Relaxed structures from a DFT study of an adlayer of C2H4 on Rh(211)

They can include metastable forms and reference structures, such as a clean host or a free molecule. Learned potentials proposed many of the starting structures, and made any amorphous part.

A slab (C2H4Rh72), relaxed in rev-vdW-DF2 with the first 36 atoms held:
78
Lattice="10.4379 0 0 -2.0876 10.227 0 0 0 25" pbc="T T F"
Rh 9.394 0.852 6
Rh 7.307 2.557 6
Rh 5.219 4.261 6
Rh 3.131 5.966 6
Rh 1.044 7.67 6
Rh -1.044 9.375 6
Rh 3.479 0 6.778
Rh 1.392 1.704 6.778
Rh -0.696 3.409 6.778
Rh 7.654 5.114 6.778
Rh 5.567 6.818 6.778
Rh 3.479 8.523 6.778
Rh 5.915 0.852 7.556
Rh 3.827 2.557 7.556
Rh 1.74 4.261 7.556
Rh -0.348 5.966 7.556
Rh 8.002 7.67 7.556
Rh 5.915 9.375 7.556
Rh 0 0 8.334
Rh 8.35 1.704 8.334
Rh 6.263 3.409 8.334
Rh 4.175 5.114 8.334
Rh 2.088 6.818 8.334
Rh 0 8.523 8.334
Rh 2.436 0.852 9.112
Rh 0.348 2.557 9.112
Rh 8.698 4.261 9.112
Rh 6.611 5.966 9.112
Rh 4.523 7.67 9.112
Rh 2.436 9.375 9.112
Rh 6.959 0 9.89
Rh 4.871 1.704 9.89
Rh 2.783 3.409 9.89
Rh 0.696 5.114 9.89
Rh -1.392 6.818 9.89
Rh 6.959 8.523 9.89
Rh 9.382 0.838 10.657
Rh 7.296 2.544 10.659
Rh 5.208 4.246 10.657
Rh 3.121 5.95 10.658
Rh 1.033 7.657 10.654
Rh -1.057 9.361 10.658
Rh 1.369 1.683 11.399
Rh 9.725 3.386 11.398
Rh 7.635 5.092 11.398
Rh 5.551 6.792 11.399
Rh 3.461 8.497 11.395
Rh 1.37 10.204 11.395
Rh 5.913 0.85 12.175
Rh 3.822 2.554 12.178
Rh 1.739 4.266 12.185
Rh -0.343 5.972 12.173
Rh 8.007 7.67 12.185
Rh 5.913 9.369 12.178
Rh 8.349 1.703 13.043
Rh 6.261 3.407 13.043
Rh 4.17 5.109 13.04
Rh 2.084 6.812 13.034
Rh -0.005 8.518 13.034
Rh 8.347 10.221 13.04
Rh 2.426 0.838 13.694
Rh 0.344 2.543 13.702
Rh 8.682 4.241 13.697
Rh 6.598 5.959 13.702
Rh 4.511 7.659 13.694
Rh 2.427 9.364 13.69
Rh 4.837 1.655 14.414
Rh 2.761 3.354 14.414
Rh 6.909 8.489 14.414
Rh 4.83 10.183 14.414
Rh 0.632 5.069 14.455
Rh 9.016 6.747 14.455
C 0.712 6.115 16.284
H 1.713 6.567 16.259
C -0.414 7.034 16.284
H -0.172 8.106 16.26
H 0.637 5.242 16.951
H -1.254 6.784 16.952

A slab (C2H4Rh72), relaxed in rev-vdW-DF2 with the first 36 atoms held:
78
Lattice="10.4379 0 0 -2.0876 10.227 0 0 0 25" pbc="T T F"
Rh 9.394 0.852 6
Rh 7.307 2.557 6
Rh 5.219 4.261 6
Rh 3.131 5.966 6
Rh 1.044 7.67 6
Rh -1.044 9.375 6
Rh 3.479 0 6.778
Rh 1.392 1.704 6.778
Rh -0.696 3.409 6.778
Rh 7.654 5.114 6.778
Rh 5.567 6.818 6.778
Rh 3.479 8.523 6.778
Rh 5.915 0.852 7.556
Rh 3.827 2.557 7.556
Rh 1.74 4.261 7.556
Rh -0.348 5.966 7.556
Rh 8.002 7.67 7.556
Rh 5.915 9.375 7.556
Rh 0 0 8.334
Rh 8.35 1.704 8.334
Rh 6.263 3.409 8.334
Rh 4.175 5.114 8.334
Rh 2.088 6.818 8.334
Rh 0 8.523 8.334
Rh 2.436 0.852 9.112
Rh 0.348 2.557 9.112
Rh 8.698 4.261 9.112
Rh 6.611 5.966 9.112
Rh 4.523 7.67 9.112
Rh 2.436 9.375 9.112
Rh 6.959 0 9.89
Rh 4.871 1.704 9.89
Rh 2.783 3.409 9.89
Rh 0.696 5.114 9.89
Rh -1.392 6.818 9.89
Rh 6.959 8.523 9.89
Rh 9.382 0.839 10.656
Rh 7.294 2.543 10.657
Rh 5.208 4.245 10.654
Rh 3.121 5.952 10.655
Rh 1.028 7.657 10.66
Rh -1.058 9.359 10.656
Rh 1.369 1.683 11.398
Rh 9.723 3.388 11.398
Rh 7.64 5.088 11.399
Rh 5.552 6.796 11.394
Rh 3.458 8.502 11.396
Rh 1.368 10.209 11.397
Rh 5.907 0.856 12.179
Rh 3.806 2.571 12.204
Rh 1.74 4.257 12.172
Rh -0.332 5.948 12.21
Rh 8.01 7.662 12.185
Rh 5.913 9.378 12.177
Rh 10.434 0.002 13.042
Rh 8.347 1.705 13.043
Rh 6.254 3.41 13.04
Rh 4.176 5.126 13.026
Rh 2.09 6.82 13.026
Rh -0.001 8.52 13.041
Rh 2.422 0.832 13.695
Rh 0.335 2.547 13.691
Rh 8.675 4.25 13.695
Rh 6.597 5.96 13.694
Rh 4.517 7.668 13.692
Rh 2.428 9.367 13.695
Rh 4.83 1.655 14.413
Rh 2.777 3.365 14.444
Rh 8.992 6.779 14.417
Rh 6.919 8.484 14.413
Rh 4.831 10.188 14.416
Rh 0.665 5.1 14.484
C 1.938 4.674 16.227
H 2.301 3.631 16.444
H 2.694 5.45 16.364
C 0.583 4.951 16.589
H -0.08 4.134 16.887
H 0.344 5.926 17.024

A slab (C2H4Rh72), relaxed in rev-vdW-DF2 with the first 36 atoms held:
78
Lattice="10.4379 0 0 -2.0876 10.227 0 0 0 25" pbc="T T F"
Rh 9.394 0.852 6
Rh 7.307 2.557 6
Rh 5.219 4.261 6
Rh 3.131 5.966 6
Rh 1.044 7.67 6
Rh -1.044 9.375 6
Rh 3.479 0 6.778
Rh 1.392 1.704 6.778
Rh -0.696 3.409 6.778
Rh 7.654 5.114 6.778
Rh 5.567 6.818 6.778
Rh 3.479 8.523 6.778
Rh 5.915 0.852 7.556
Rh 3.827 2.557 7.556
Rh 1.74 4.261 7.556
Rh -0.348 5.966 7.556
Rh 8.002 7.67 7.556
Rh 5.915 9.375 7.556
Rh 0 0 8.334
Rh 8.35 1.704 8.334
Rh 6.263 3.409 8.334
Rh 4.175 5.114 8.334
Rh 2.088 6.818 8.334
Rh 0 8.523 8.334
Rh 2.436 0.852 9.112
Rh 0.348 2.557 9.112
Rh 8.698 4.261 9.112
Rh 6.611 5.966 9.112
Rh 4.523 7.67 9.112
Rh 2.436 9.375 9.112
Rh 6.959 0 9.89
Rh 4.871 1.704 9.89
Rh 2.783 3.409 9.89
Rh 0.696 5.114 9.89
Rh -1.392 6.818 9.89
Rh 6.959 8.523 9.89
Rh 9.382 0.838 10.657
Rh 7.295 2.542 10.656
Rh 5.206 4.246 10.654
Rh 3.12 5.948 10.658
Rh 1.033 7.658 10.656
Rh -1.058 9.361 10.656
Rh 1.37 1.686 11.397
Rh 9.722 3.388 11.399
Rh 7.636 5.087 11.398
Rh 5.552 6.794 11.394
Rh 3.462 8.499 11.395
Rh 1.373 10.208 11.397
Rh 5.916 0.849 12.176
Rh 3.818 2.561 12.181
Rh 1.723 4.272 12.202
Rh -0.347 5.97 12.181
Rh 8.017 7.652 12.2
Rh 5.92 9.37 12.179
Rh 0.002 0 13.041
Rh 8.349 1.701 13.044
Rh 6.256 3.404 13.039
Rh 4.175 5.115 13.038
Rh 2.087 6.817 13.031
Rh 0.007 8.531 13.03
Rh 2.43 0.845 13.694
Rh 0.341 2.542 13.698
Rh 8.672 4.239 13.692
Rh 6.591 5.949 13.691
Rh 4.516 7.662 13.692
Rh 2.434 9.367 13.693
Rh 4.838 1.658 14.413
Rh 2.76 3.36 14.415
Rh 8.996 6.806 14.444
Rh 6.92 8.477 14.411
Rh 4.838 10.18 14.417
Rh 0.685 5.067 14.477
C -0.273 5.865 16.284
H 1.759 6.676 16.335
H -0.707 6.907 16.325
C 1.146 5.773 16.411
H -0.905 5.112 16.759
H 1.578 4.963 17.006

A slab (C2H4Rh72), relaxed in rev-vdW-DF2 with the first 36 atoms held:
78
Lattice="10.4379 0 0 -2.0876 10.227 0 0 0 25" pbc="T T F"
Rh 9.394 0.852 6
Rh 7.307 2.557 6
Rh 5.219 4.261 6
Rh 3.131 5.966 6
Rh 1.044 7.67 6
Rh -1.044 9.375 6
Rh 3.479 0 6.778
Rh 1.392 1.704 6.778
Rh -0.696 3.409 6.778
Rh 7.654 5.114 6.778
Rh 5.567 6.818 6.778
Rh 3.479 8.523 6.778
Rh 5.915 0.852 7.556
Rh 3.827 2.557 7.556
Rh 1.74 4.261 7.556
Rh -0.348 5.966 7.556
Rh 8.002 7.67 7.556
Rh 5.915 9.375 7.556
Rh 0 0 8.334
Rh 8.35 1.704 8.334
Rh 6.263 3.409 8.334
Rh 4.175 5.114 8.334
Rh 2.088 6.818 8.334
Rh 0 8.523 8.334
Rh 2.436 0.852 9.112
Rh 0.348 2.557 9.112
Rh 8.698 4.261 9.112
Rh 6.611 5.966 9.112
Rh 4.523 7.67 9.112
Rh 2.436 9.375 9.112
Rh 6.959 0 9.89
Rh 4.871 1.704 9.89
Rh 2.783 3.409 9.89
Rh 0.696 5.114 9.89
Rh -1.392 6.818 9.89
Rh 6.959 8.523 9.89
Rh 9.381 0.837 10.661
Rh 7.295 2.542 10.653
Rh 5.208 4.249 10.657
Rh 3.121 5.953 10.657
Rh 1.032 7.656 10.653
Rh -1.056 9.359 10.661
Rh 1.377 1.686 11.388
Rh 9.722 3.387 11.394
Rh 7.632 5.093 11.399
Rh 5.55 6.797 11.399
Rh 3.464 8.496 11.399
Rh 1.374 10.203 11.394
Rh 5.919 0.845 12.177
Rh 3.825 2.556 12.175
Rh 1.74 4.259 12.175
Rh -0.356 5.969 12.178
Rh 7.989 7.678 12.201
Rh 5.925 9.363 12.201
Rh 0.007 0.008 13.032
Rh 8.353 1.702 13.037
Rh 6.261 3.4 13.037
Rh 4.174 5.111 13.044
Rh 2.08 6.814 13.037
Rh -0.003 8.525 13.038
Rh 2.426 0.846 13.692
Rh 0.344 2.546 13.691
Rh 8.69 4.245 13.693
Rh 6.605 5.938 13.696
Rh 4.498 7.66 13.696
Rh 2.421 9.364 13.693
Rh 4.831 1.663 14.41
Rh 2.746 3.363 14.417
Rh 0.663 5.066 14.409
Rh 9.027 6.752 14.406
Rh 4.811 10.195 14.406
Rh 6.933 8.492 14.482
C 7.498 9.211 16.428
H 9.213 0.007 16.538
H -1.857 9.101 16.531
C 6.642 8.11 16.604
H 7.044 7.125 16.854
H 5.588 8.256 16.855

A slab (C2H4Rh72), relaxed in rev-vdW-DF2 with the first 36 atoms held:
78
Lattice="10.4379 0 0 -2.0876 10.227 0 0 0 25" pbc="T T F"
Rh 9.394 0.852 6
Rh 7.307 2.557 6
Rh 5.219 4.261 6
Rh 3.131 5.966 6
Rh 1.044 7.67 6
Rh -1.044 9.375 6
Rh 3.479 0 6.778
Rh 1.392 1.704 6.778
Rh -0.696 3.409 6.778
Rh 7.654 5.114 6.778
Rh 5.567 6.818 6.778
Rh 3.479 8.523 6.778
Rh 5.915 0.852 7.556
Rh 3.827 2.557 7.556
Rh 1.74 4.261 7.556
Rh -0.348 5.966 7.556
Rh 8.002 7.67 7.556
Rh 5.915 9.375 7.556
Rh 0 0 8.334
Rh 8.35 1.704 8.334
Rh 6.263 3.409 8.334
Rh 4.175 5.114 8.334
Rh 2.088 6.818 8.334
Rh 0 8.523 8.334
Rh 2.436 0.852 9.112
Rh 0.348 2.557 9.112
Rh 8.698 4.261 9.112
Rh 6.611 5.966 9.112
Rh 4.523 7.67 9.112
Rh 2.436 9.375 9.112
Rh 6.959 0 9.89
Rh 4.871 1.704 9.89
Rh 2.783 3.409 9.89
Rh 0.696 5.114 9.89
Rh -1.392 6.818 9.89
Rh 6.959 8.523 9.89
Rh 9.384 0.841 10.649
Rh 3.122 5.953 10.65
Rh 7.289 2.546 10.668
Rh 5.213 4.241 10.668
Rh 1.03 7.656 10.657
Rh -1.055 9.358 10.656
Rh 1.375 1.68 11.393
Rh 9.721 3.387 11.388
Rh 7.625 5.078 11.402
Rh 5.549 6.793 11.388
Rh 3.459 8.501 11.393
Rh 1.372 10.203 11.4
Rh 5.917 0.859 12.182
Rh 3.834 2.561 12.182
Rh 1.743 4.257 12.171
Rh -0.354 5.96 12.176
Rh 7.999 7.663 12.176
Rh 5.91 9.377 12.171
Rh 10.426 0 13.035
Rh 8.356 1.706 13.022
Rh 4.176 5.118 13.024
Rh 2.09 6.806 13.035
Rh -0.001 8.521 13.032
Rh 6.262 3.406 13.273
Rh 2.406 0.834 13.698
Rh 0.345 2.542 13.69
Rh 8.727 4.26 13.695
Rh 6.604 5.994 13.693
Rh 4.51 7.663 13.69
Rh 2.423 9.341 13.697
Rh 4.792 1.603 14.441
Rh 2.729 3.368 14.407
Rh 0.674 5.077 14.412
Rh 9.027 6.794 14.416
Rh 6.928 8.493 14.412
Rh 4.842 10.165 14.407
C 6.458 3.63 15.425
H 7.541 3.53 15.634
H 6.106 4.655 15.647
C 5.641 2.578 16.049
H 6.207 1.798 16.583
H 4.773 2.933 16.628

A slab (C4H8Rh72), relaxed in rev-vdW-DF2 with the first 36 atoms held:
84
Lattice="10.4379 0 0 -2.0876 10.227 0 0 0 25" pbc="T T F"
Rh 9.394 0.852 6
Rh 7.307 2.557 6
Rh 5.219 4.261 6
Rh 3.131 5.966 6
Rh 1.044 7.67 6
Rh -1.044 9.375 6
Rh 3.479 0 6.778
Rh 1.392 1.704 6.778
Rh -0.696 3.409 6.778
Rh 7.654 5.114 6.778
Rh 5.567 6.818 6.778
Rh 3.479 8.523 6.778
Rh 5.915 0.852 7.556
Rh 3.827 2.557 7.556
Rh 1.74 4.261 7.556
Rh -0.348 5.966 7.556
Rh 8.002 7.67 7.556
Rh 5.915 9.375 7.556
Rh 0 0 8.334
Rh 8.35 1.704 8.334
Rh 6.263 3.409 8.334
Rh 4.175 5.114 8.334
Rh 2.088 6.818 8.334
Rh 0 8.523 8.334
Rh 2.436 0.852 9.112
Rh 0.348 2.557 9.112
Rh 8.698 4.261 9.112
Rh 6.611 5.966 9.112
Rh 4.523 7.67 9.112
Rh 2.436 9.375 9.112
Rh 6.959 0 9.89
Rh 4.871 1.704 9.89
Rh 2.783 3.409 9.89
Rh 0.696 5.114 9.89
Rh -1.392 6.818 9.89
Rh 6.959 8.523 9.89
Rh 9.382 0.837 10.656
Rh 7.297 2.541 10.658
Rh 5.208 4.247 10.652
Rh 3.119 5.95 10.658
Rh 1.032 7.657 10.652
Rh -1.057 9.362 10.658
Rh 1.37 1.687 11.403
Rh 9.729 3.384 11.403
Rh 7.636 5.09 11.399
Rh 5.55 6.793 11.399
Rh 3.458 8.501 11.399
Rh 1.373 10.204 11.399
Rh 5.914 0.858 12.184
Rh 3.832 2.562 12.174
Rh 1.746 4.269 12.2
Rh -0.343 5.972 12.174
Rh 8.008 7.67 12.184
Rh 5.911 9.37 12.18
Rh 8.346 1.701 13.042
Rh 6.26 3.403 13.034
Rh 4.169 5.108 13.031
Rh 2.084 6.811 13.031
Rh -0.005 8.519 13.034
Rh 8.348 10.222 13.042
Rh 2.421 0.828 13.698
Rh 0.338 2.544 13.711
Rh 8.677 4.242 13.698
Rh 6.598 5.96 13.7
Rh 4.511 7.655 13.694
Rh 2.432 9.361 13.7
Rh 6.911 8.486 14.415
Rh 4.845 10.173 14.415
Rh 4.811 1.657 14.457
Rh 2.763 3.325 14.453
Rh 0.618 5.077 14.453
Rh 9.011 6.75 14.457
C 4.889 2.713 16.282
H 5.889 3.167 16.253
C 3.759 3.628 16.283
H 3.996 4.701 16.261
C 0.713 6.112 16.284
H 1.717 6.558 16.263
C -0.409 7.037 16.282
H -0.164 8.107 16.255
H 4.818 1.843 16.954
H 2.924 3.373 16.954
H 0.629 5.242 16.954
H -1.248 6.792 16.954

A slab (C4H8Rh72), relaxed in rev-vdW-DF2 with the first 36 atoms held:
84
Lattice="10.4379 0 0 -2.0876 10.227 0 0 0 25" pbc="T T F"
Rh 9.394 0.852 6
Rh 7.307 2.557 6
Rh 5.219 4.261 6
Rh 3.131 5.966 6
Rh 1.044 7.67 6
Rh -1.044 9.375 6
Rh 3.479 0 6.778
Rh 1.392 1.704 6.778
Rh -0.696 3.409 6.778
Rh 7.654 5.114 6.778
Rh 5.567 6.818 6.778
Rh 3.479 8.523 6.778
Rh 5.915 0.852 7.556
Rh 3.827 2.557 7.556
Rh 1.74 4.261 7.556
Rh -0.348 5.966 7.556
Rh 8.002 7.67 7.556
Rh 5.915 9.375 7.556
Rh 0 0 8.334
Rh 8.35 1.704 8.334
Rh 6.263 3.409 8.334
Rh 4.175 5.114 8.334
Rh 2.088 6.818 8.334
Rh 0 8.523 8.334
Rh 2.436 0.852 9.112
Rh 0.348 2.557 9.112
Rh 8.698 4.261 9.112
Rh 6.611 5.966 9.112
Rh 4.523 7.67 9.112
Rh 2.436 9.375 9.112
Rh 6.959 0 9.89
Rh 4.871 1.704 9.89
Rh 2.783 3.409 9.89
Rh 0.696 5.114 9.89
Rh -1.392 6.818 9.89
Rh 6.959 8.523 9.89
Rh 9.379 0.838 10.659
Rh 7.292 2.538 10.656
Rh 5.208 4.244 10.659
Rh 3.119 5.952 10.654
Rh 1.029 7.653 10.651
Rh -1.054 9.36 10.654
Rh 1.375 1.685 11.399
Rh 9.723 3.389 11.402
Rh 7.639 5.09 11.402
Rh 5.552 6.797 11.399
Rh 3.466 8.502 11.399
Rh 1.374 10.21 11.399
Rh 5.915 0.853 12.193
Rh 3.807 2.575 12.209
Rh 1.729 4.268 12.175
Rh -0.349 5.964 12.235
Rh 8.011 7.661 12.175
Rh 5.936 9.359 12.209
Rh 0.007 0.002 13.027
Rh 8.354 1.701 13.042
Rh 6.259 3.412 13.042
Rh 4.176 5.12 13.027
Rh 2.092 6.824 13.024
Rh 0.005 8.528 13.024
Rh 2.43 0.833 13.692
Rh 0.342 2.544 13.692
Rh 8.676 4.234 13.697
Rh 6.599 5.957 13.692
Rh 4.505 7.661 13.692
Rh 2.427 9.364 13.695
Rh 4.842 1.649 14.416
Rh 0.653 5.094 14.445
Rh 9.036 6.773 14.446
Rh 4.823 10.187 14.416
Rh 2.775 3.38 14.487
Rh 6.932 8.507 14.487
C 2.121 4.531 16.232
C 8.189 8.094 16.231
H 2.727 5.431 16.364
H -1.49 8.87 16.368
H 1.028 4.677 16.455
H 8.554 7.053 16.451
C 2.672 3.261 16.591
C 6.834 8.374 16.591
H 2.011 2.446 16.896
H 6.17 7.559 16.89
H 3.678 3.226 17.021
H 6.594 9.35 17.025

A slab (C4H8Rh72), relaxed in rev-vdW-DF2 with the first 36 atoms held:
84
Lattice="10.4379 0 0 -2.0876 10.227 0 0 0 25" pbc="T T F"
Rh 9.394 0.852 6
Rh 7.307 2.557 6
Rh 5.219 4.261 6
Rh 3.131 5.966 6
Rh 1.044 7.67 6
Rh -1.044 9.375 6
Rh 3.479 0 6.778
Rh 1.392 1.704 6.778
Rh -0.696 3.409 6.778
Rh 7.654 5.114 6.778
Rh 5.567 6.818 6.778
Rh 3.479 8.523 6.778
Rh 5.915 0.852 7.556
Rh 3.827 2.557 7.556
Rh 1.74 4.261 7.556
Rh -0.348 5.966 7.556
Rh 8.002 7.67 7.556
Rh 5.915 9.375 7.556
Rh 0 0 8.334
Rh 8.35 1.704 8.334
Rh 6.263 3.409 8.334
Rh 4.175 5.114 8.334
Rh 2.088 6.818 8.334
Rh 0 8.523 8.334
Rh 2.436 0.852 9.112
Rh 0.348 2.557 9.112
Rh 8.698 4.261 9.112
Rh 6.611 5.966 9.112
Rh 4.523 7.67 9.112
Rh 2.436 9.375 9.112
Rh 6.959 0 9.89
Rh 4.871 1.704 9.89
Rh 2.783 3.409 9.89
Rh 0.696 5.114 9.89
Rh -1.392 6.818 9.89
Rh 6.959 8.523 9.89
Rh 9.379 0.839 10.661
Rh 7.293 2.54 10.656
Rh 5.207 4.246 10.656
Rh 3.119 5.952 10.653
Rh 1.03 7.654 10.654
Rh -1.056 9.361 10.654
Rh 1.374 1.685 11.399
Rh 9.719 3.394 11.402
Rh 7.635 5.091 11.403
Rh 5.549 6.796 11.399
Rh 3.463 8.499 11.399
Rh 1.374 10.209 11.398
Rh 5.92 0.845 12.186
Rh 3.826 2.567 12.185
Rh 1.741 4.273 12.175
Rh -0.361 5.984 12.215
Rh 8.002 7.664 12.175
Rh 5.931 9.358 12.208
Rh 0.004 0.002 13.027
Rh 8.35 1.703 13.043
Rh 6.257 3.409 13.042
Rh 4.171 5.111 13.037
Rh 2.076 6.817 13.03
Rh 0 8.532 13.024
Rh 2.433 0.846 13.701
Rh 0.334 2.541 13.699
Rh 8.681 4.246 13.704
Rh 6.593 5.955 13.692
Rh 4.499 7.66 13.692
Rh 2.42 9.366 13.694
Rh 4.845 1.657 14.413
Rh 9.024 6.786 14.442
Rh 4.817 10.186 14.417
Rh 2.72 3.372 14.458
Rh 0.661 5.041 14.453
Rh 6.921 8.512 14.486
H 3.786 4.894 16.246
C 8.182 8.092 16.238
C 2.787 4.436 16.279
C 1.655 5.35 16.287
H 1.889 6.423 16.263
H -1.492 8.861 16.374
H 8.531 7.046 16.457
C 6.828 8.388 16.59
H 6.155 7.582 16.894
H 2.719 3.567 16.953
H 0.825 5.094 16.963
H 6.598 9.369 17.017

A slab (C4H8Rh72), relaxed in rev-vdW-DF2 with the first 36 atoms held:
84
Lattice="10.4379 0 0 -2.0876 10.227 0 0 0 25" pbc="T T F"
Rh 9.394 0.852 6
Rh 7.307 2.557 6
Rh 5.219 4.261 6
Rh 3.131 5.966 6
Rh 1.044 7.67 6
Rh -1.044 9.375 6
Rh 3.479 0 6.778
Rh 1.392 1.704 6.778
Rh -0.696 3.409 6.778
Rh 7.654 5.114 6.778
Rh 5.567 6.818 6.778
Rh 3.479 8.523 6.778
Rh 5.915 0.852 7.556
Rh 3.827 2.557 7.556
Rh 1.74 4.261 7.556
Rh -0.348 5.966 7.556
Rh 8.002 7.67 7.556
Rh 5.915 9.375 7.556
Rh 0 0 8.334
Rh 8.35 1.704 8.334
Rh 6.263 3.409 8.334
Rh 4.175 5.114 8.334
Rh 2.088 6.818 8.334
Rh 0 8.523 8.334
Rh 2.436 0.852 9.112
Rh 0.348 2.557 9.112
Rh 8.698 4.261 9.112
Rh 6.611 5.966 9.112
Rh 4.523 7.67 9.112
Rh 2.436 9.375 9.112
Rh 6.959 0 9.89
Rh 4.871 1.704 9.89
Rh 2.783 3.409 9.89
Rh 0.696 5.114 9.89
Rh -1.392 6.818 9.89
Rh 6.959 8.523 9.89
Rh 9.378 0.838 10.659
Rh 7.291 2.54 10.653
Rh 5.207 4.244 10.657
Rh 3.119 5.954 10.656
Rh 1.029 7.654 10.653
Rh -1.055 9.361 10.654
Rh 1.371 1.688 11.401
Rh 9.721 3.389 11.402
Rh 7.637 5.093 11.399
Rh 5.55 6.798 11.399
Rh 3.465 8.502 11.401
Rh 1.374 10.211 11.396
Rh 5.916 0.851 12.188
Rh 3.809 2.573 12.201
Rh 1.734 4.273 12.183
Rh -0.351 5.965 12.231
Rh 8.01 7.663 12.174
Rh 5.935 9.357 12.209
Rh 0.004 0.001 13.029
Rh 8.344 1.7 13.039
Rh 6.261 3.415 13.039
Rh 4.174 5.115 13.032
Rh 2.087 6.829 13.028
Rh 0.005 8.537 13.025
Rh 2.43 0.844 13.697
Rh 0.322 2.536 13.694
Rh 8.674 4.235 13.694
Rh 6.599 5.958 13.69
Rh 4.504 7.661 13.694
Rh 2.424 9.372 13.695
Rh 4.845 1.661 14.413
Rh 0.644 5.096 14.446
Rh 9.038 6.778 14.443
Rh 4.82 10.188 14.415
Rh 2.774 3.369 14.48
Rh 6.929 8.507 14.489
C 8.194 8.098 16.23
C 1.828 4.152 16.293
H 3.859 4.964 16.333
H 1.391 5.192 16.33
C 3.248 4.06 16.413
H -1.484 8.873 16.361
H 8.555 7.057 16.451
C 6.84 8.383 16.592
H 1.197 3.398 16.769
H 6.176 7.57 16.899
H 3.685 3.253 17.008
H 6.603 9.361 17.022

A slab (C6H12Rh72), relaxed in rev-vdW-DF2 with the first 36 atoms held:
90
Lattice="10.4379 0 0 -2.0876 10.227 0 0 0 25" pbc="T T F"
Rh 9.394 0.852 6
Rh 7.307 2.557 6
Rh 5.219 4.261 6
Rh 3.131 5.966 6
Rh 1.044 7.67 6
Rh -1.044 9.375 6
Rh 3.479 0 6.778
Rh 1.392 1.704 6.778
Rh -0.696 3.409 6.778
Rh 7.654 5.114 6.778
Rh 5.567 6.818 6.778
Rh 3.479 8.523 6.778
Rh 5.915 0.852 7.556
Rh 3.827 2.557 7.556
Rh 1.74 4.261 7.556
Rh -0.348 5.966 7.556
Rh 8.002 7.67 7.556
Rh 5.915 9.375 7.556
Rh 0 0 8.334
Rh 8.35 1.704 8.334
Rh 6.263 3.409 8.334
Rh 4.175 5.114 8.334
Rh 2.088 6.818 8.334
Rh 0 8.523 8.334
Rh 2.436 0.852 9.112
Rh 0.348 2.557 9.112
Rh 8.698 4.261 9.112
Rh 6.611 5.966 9.112
Rh 4.523 7.67 9.112
Rh 2.436 9.375 9.112
Rh 6.959 0 9.89
Rh 4.871 1.704 9.89
Rh 2.783 3.409 9.89
Rh 0.696 5.114 9.89
Rh -1.392 6.818 9.89
Rh 6.959 8.523 9.89
Rh 9.382 0.838 10.651
Rh 7.294 2.541 10.658
Rh 5.207 4.247 10.651
Rh 3.119 5.95 10.658
Rh 1.032 7.656 10.651
Rh -1.056 9.359 10.658
Rh 1.372 1.685 11.403
Rh 9.728 3.385 11.403
Rh 7.635 5.094 11.403
Rh 5.552 6.794 11.403
Rh 3.459 8.503 11.403
Rh 1.377 10.203 11.403
Rh 5.922 0.86 12.198
Rh 3.832 2.562 12.174
Rh 1.747 4.269 12.198
Rh -0.343 5.971 12.174
Rh 8.01 7.678 12.198
Rh 5.92 9.38 12.174
Rh 8.345 1.7 13.032
Rh 6.26 3.402 13.031
Rh 4.17 5.109 13.032
Rh 2.085 6.811 13.031
Rh -0.006 8.518 13.032
Rh 8.347 10.22 13.031
Rh 2.416 0.828 13.699
Rh 0.339 2.544 13.71
Rh 8.679 4.237 13.699
Rh 6.601 5.953 13.71
Rh 4.504 7.646 13.699
Rh 2.426 9.362 13.71
Rh 4.797 1.665 14.453
Rh 2.761 3.328 14.454
Rh 0.622 5.074 14.453
Rh 9.024 6.737 14.454
Rh 6.885 8.483 14.453
Rh 4.849 10.146 14.454
H 8.189 1.292 16.247
H 5.901 3.163 16.247
H 4.013 4.701 16.248
H 1.726 6.572 16.246
H -0.162 8.11 16.248
H 7.99 9.981 16.246
C 7.948 0.22 16.279
C 4.901 2.71 16.279
C 3.771 3.629 16.279
C 0.726 6.119 16.279
C -0.404 7.038 16.279
C 6.989 9.528 16.279
H 4.829 1.846 16.959
H 2.941 3.382 16.959
H 0.654 5.255 16.959
H -1.234 6.791 16.959
H 6.917 8.664 16.959
H 5.03 10.201 16.959
